Relaxed surfaces of Al2AsSb5Ga4 (P3m1)

Miller indices refer to the conventional cell with roughly a = 4.3 Å, c = 21.0 Å. A slab's termination, or an adsorbate's site, needn't be the most stable one. Unless it was free, the lattice is the bulk crystal's, which may come from another functional.

A (10-10) slab (6 Al, 3 As, 12 Ga and 15 Sb atoms), relaxed in r2SCAN+rVV10 with the first 12 atoms held:
36
Lattice="4.2583 0 0 0 21.0593 0 0 0 22.8849" pbc="T T F"
Al 0 0 10.828
As 0 2.475 10.828
Ga 0 6.786 10.828
Sb 0 9.432 10.828
Ga 0 13.905 10.828
Sb 0 16.552 10.828
Al 2.129 3.189 12.057
Sb 2.129 5.865 12.057
Ga 2.129 10.344 12.057
Sb 2.129 12.992 12.057
Ga 2.129 17.465 12.057
Sb 2.129 20.111 12.057
Sb 2.129 9.635 6.82
Sb 2.129 16.708 6.819
As 2.129 2.641 7.227
Al 2.129 0.356 7.747
Ga 2.129 7.221 7.657
Ga 2.129 14.289 7.652
Sb 0 5.872 8.319
Ga 0 10.223 8.289
Sb 0 12.938 8.327
Ga 0 17.304 8.281
Sb 0 20.019 8.32
Al 0 3.155 8.434
As 2.129 2.419 14.421
Ga 2.129 6.638 14.598
Sb 2.129 9.363 14.563
Ga 2.129 13.788 14.595
Sb 2.129 16.522 14.568
Al 2.129 20.948 14.596
Al 0 3.594 15.008
Ga 0 10.73 15.219
Ga 0 17.9 15.222
Sb 0 5.961 16.039
Sb 0 13.158 16.045
Sb 0 20.314 16.068

A (11-20) slab (10 Al, 5 As, 20 Ga and 25 Sb atoms), relaxed in r2SCAN+rVV10:
60
Lattice="7.3756 0 0 0 21.0593 0 0 0 22.7966" pbc="T T F"
Sb 5.051 12.993 6.843
Sb 5.069 20.141 6.815
Sb 5.097 5.844 6.876
Sb 2.312 9.396 6.855
Sb 2.305 16.574 6.853
As 2.436 2.493 7.273
Ga 2.863 6.956 7.61
Ga 4.52 10.551 7.586
Ga 2.836 14.129 7.588
Ga 4.531 17.706 7.584
Al 2.877 0.182 7.682
Al 4.558 3.474 7.872
Ga 6.077 6.72 9.186
Sb 6.174 9.377 9.24
Ga 1.305 10.258 9.161
Sb 1.184 12.925 9.227
Ga 6.054 13.819 9.163
Sb 6.162 16.484 9.235
Ga 1.291 17.36 9.179
Sb 1.164 20.017 9.24
Al 6.047 20.969 9.168
Al 1.268 3.126 9.337
Sb 1.189 5.813 9.269
As 6.195 2.39 9.364
As 2.467 2.392 11.398
Al 4.917 3.11 11.398
Sb 4.917 5.814 11.398
Ga 2.444 6.751 11.398
Sb 2.449 9.404 11.398
Ga 4.935 10.285 11.398
Sb 4.92 12.943 11.398
Ga 2.425 13.81 11.398
Sb 2.434 16.472 11.398
Ga 4.915 17.377 11.398
Sb 4.9 20.037 11.398
Al 2.407 20.966 11.398
As 6.195 2.39 13.432
Al 1.268 3.126 13.459
Sb 1.189 5.813 13.528
Ga 6.077 6.72 13.611
Sb 6.174 9.377 13.556
Ga 1.305 10.258 13.635
Sb 1.184 12.925 13.57
Ga 6.054 13.819 13.634
Sb 6.162 16.484 13.562
Ga 1.291 17.36 13.618
Sb 1.164 20.017 13.557
Al 6.047 20.969 13.628
Al 4.558 3.474 14.924
Al 2.877 0.182 15.115
Ga 2.863 6.956 15.187
Ga 4.52 10.551 15.211
Ga 2.836 14.129 15.209
Ga 4.531 17.706 15.213
As 2.436 2.493 15.523
Sb 5.097 5.844 15.921
Sb 2.312 9.396 15.942
Sb 2.305 16.574 15.944
Sb 5.051 12.993 15.953
Sb 5.069 20.141 15.982

A (11-21) slab (10 Al, 5 As, 20 Ga and 25 Sb atoms), relaxed in r2SCAN+rVV10 with the first 22 atoms held:
60
Lattice="7.3756 0 0 3.6878 21.1667 0 0 0 24.7799" pbc="T T F"
Sb 4.917 5.406 10.568
Ga 2.459 6.324 10.661
Sb 2.459 8.956 10.927
Ga 4.917 9.863 11.019
Sb 4.917 12.497 11.285
Ga 2.459 13.406 11.377
Sb 9.834 16.04 11.643
Ga 4.917 16.948 11.735
Sb 4.917 19.58 12.001
Al 9.834 20.524 12.096
As 6.146 1.82 12.345
Al 1.229 2.531 12.417
Sb 1.229 5.192 12.686
Ga 6.146 6.109 12.779
Sb 6.146 8.742 13.045
Ga 8.605 9.649 13.137
Sb 8.605 12.283 13.403
Ga 6.146 13.192 13.495
Sb 6.146 15.826 13.761
Ga 8.605 16.734 13.853
Sb 8.605 19.366 14.119
Al 6.146 20.31 14.215
Sb 9.881 16.349 7.196
Sb 5.116 20.196 7.423
Ga 4.578 17.708 7.961
Ga 3.563 14.063 8.108
As 6.139 2.34 8.243
Sb 1.446 5.727 8.26
Al 6.599 0.004 8.407
Sb 5.932 9.259 8.599
Al 0.883 3.256 8.955
Sb 8.58 12.809 8.979
Ga 6.569 6.761 9.05
Ga 5.939 13.699 9.146
Ga 8.214 10.239 9.332
Sb 6.218 16.33 9.498
Ga 8.761 17.111 9.496
Sb 8.599 19.761 9.833
Al 6.085 20.711 9.868
As 2.514 2 10.32
Al 4.957 2.732 10.357
As 2.512 1.618 14.359
Al 4.949 2.342 14.469
Sb 4.856 5.001 14.798
Ga 2.367 5.925 14.992
Sb 2.438 8.596 15.231
Ga 4.965 9.453 15.341
Ga 4.474 16.886 15.498
Sb 5.049 12.115 15.686
Ga 9.577 13.19 15.722
Al 10.317 20.409 15.812
Al 0.874 2.533 15.965
Sb 9.592 15.811 16.176
As 6.128 1.491 16.448
Sb 5.15 19.215 16.472
Ga 6.538 5.942 16.567
Ga 7.947 9.638 16.804
Sb 1.406 4.787 17.197
Sb 7.542 12.196 17.329
Sb 5.887 8.256 17.548

A (01-11) slab (12 Al, 6 As, 24 Ga and 30 Sb atoms), relaxed in r2SCAN+rVV10 with the first 28 atoms held:
72
Lattice="8.5166 0 0 -2.1292 21.3798 0 0 0 25.0028" pbc="T T F"
Ga 2.129 18.264 10.598
Ga 6.387 18.264 10.598
Sb 0 10.139 10.773
Sb 4.258 10.139 10.773
Ga 0 7.533 11.229
Ga 4.258 7.533 11.229
Sb 2.129 13.857 11.369
Sb 6.387 13.857 11.369
Ga 2.129 11.249 11.826
Ga 6.387 11.249 11.826
As 0 3.286 11.972
As 4.258 3.286 11.972
Al 0 0.848 12.399
Al 4.258 0.848 12.399
Sb 2.129 6.837 12.599
Sb 6.387 6.837 12.599
Al 2.129 4.202 13.06
Al 6.387 4.202 13.06
Sb 2.129 17.788 13.177
Sb 6.387 17.788 13.177
Ga 2.129 15.18 13.634
Ga 6.387 15.18 13.634
Sb 2.129 0.126 13.774
Sb 6.387 0.126 13.774
Ga 0 18.9 14.23
Ga 4.258 18.9 14.23
Sb 2.129 10.775 14.405
Sb 6.387 10.775 14.405
Sb 2.212 9.602 6.762
Sb 6.425 9.928 6.909
Sb 3.684 13.322 7.751
Ga 2.168 7.431 8.069
Ga 6.421 7.626 8.068
Ga 0.18 10.585 8.14
Ga 4.194 10.712 8.158
As 2.142 2.944 8.382
As 6.4 2.901 8.364
Sb 0.983 13.143 8.417
Sb -0.009 6.266 8.892
Sb 4.333 6.261 8.896
Al 2.14 0.784 9.285
Al 6.4 0.751 9.279
Sb 4.261 17.35 9.293
Sb 0 17.412 9.27
Al -0.003 3.61 9.495
Al 4.287 3.608 9.496
Ga 4.237 14.785 9.975
Ga -0.053 14.963 10.126
Sb 2.134 20.875 10.077
Sb 6.405 20.875 10.077
Ga 2.14 8.076 14.947
Ga 6.399 8.069 14.949
Ga 0.015 12.152 14.939
Ga 4.251 12.157 14.93
Sb -0.039 14.699 15.213
Sb 4.259 14.716 15.165
As 2.132 3.894 15.521
As 6.405 3.898 15.521
Al 4.268 5.15 15.883
Al 0.011 5.168 15.872
Al 2.15 1.427 16.117
Al 6.402 1.434 16.114
Sb 0.012 7.681 16.491
Sb 4.268 7.668 16.489
Ga 1.538 16.203 16.899
Sb 4.194 18.441 16.876
Sb 0.039 18.509 16.916
Ga 6.327 19.907 17.251
Ga 2.133 20.04 17.259
Sb 0.018 1.051 17.677
Sb 4.28 1.174 17.695
Ga 3.947 15.737 17.848
